Computed properties of Rb2SrSnS4 (I-42m)

This crystal was modelled from K2SrSnS4 (I-42m; itself a constructed crystal) by replacing K by Rb.

Method
Our DFT code relaxed the cell in r2SCAN, with our DFT code's soft PAW datasets, plane waves to 500 eV, Gaussian smearing of 0.02 eV. That geometry also served for G0W0@LDA (ABINIT). A copy was also relaxed with PBEsol (our DFT code).

Computing times, on virtual CPUs of a shared AMD EPYC server
Method | k-points | One run
r2SCAN (our DFT code) | 5×5×5 | 38 s on 1 CPU
PBEsol (our DFT code) | 5×5×5 | 30 s on 1 CPU
r2SCAN+D3(BJ) (our DFT code) | 5×5×5 | 37 s on 1 CPU
TASK (GPAW) | 5×5×5 | not given
HSE06 (our DFT code) | 3×3×3 | 38 s on 1 CPU
HSEsol (our DFT code) | 3×3×3 | 40 s on 1 CPU
G0W0@LDA (ABINIT) | 2×2×2 | not given
One run is the wall time to compute the 8-atom cell from scratch, at fixed geometry with those k-points, plus any analysis of its bands, orbitals and charges, which differs between methods.

The G0W0@LDA gap is rough, as its k-mesh is coarse. The formation energy's elemental references include the S8 molecule.

Structure
The crystal is tetragonal (I-42m). Its primitive cell in extended XYZ format, in Å:
8
Lattice="4.0088 -4.0088 3.6724 -4.0088 4.0088 3.6724 -4.0088 -4.0088 -3.6724" pbc="T T T"
S 1.363 -1.363 2.202
S -1.363 -1.363 5.143
S -1.363 1.363 2.202
S -2.646 -2.646 1.47
Rb -4.009 0 0
Rb 0 -4.009 0
Sr 0 0 0
Sn 0 0 3.672

Properties
Property | r2SCAN | G0W0@LDA | PBEsol
Band gap (eV) | 2.91 | 3.84 | 2.35
Formation energy (eV/atom) | −1.413 | n/a | −1.216
Volume per atom (Å³) | 29.51 | n/a | 28.27
Mean static permittivity | 8.2 | n/a | 8.9
Harmonic-mean electron mass (m_e) | 0.416 | n/a | 0.354
Long-wavelength refractive index | 2.01 | n/a | 2.14

In r2SCAN the valence edge is mainly S p. TASK in the program GPAW disagrees on the harmonic-mean electron mass, giving 0.988 m_e. The cohesive energies that follow leave out zero-point motion and spin-orbit coupling. Auxiliary-field quantum Monte Carlo (AFQMC, in our DFT code with VASP) gives a cohesive energy of 3.74 ± 0.08 eV/atom at the r2SCAN geometry, while PBEsol gives 3.77, r2SCAN gives 3.68, Hartree-Fock gives 2.40 and the RPA on Hartree-Fock's orbitals gives 3.46.

Stability
At 0 K, r2SCAN finds no imaginary vibration at the zone centre, though PBEsol finds almost no stiffness against one strain.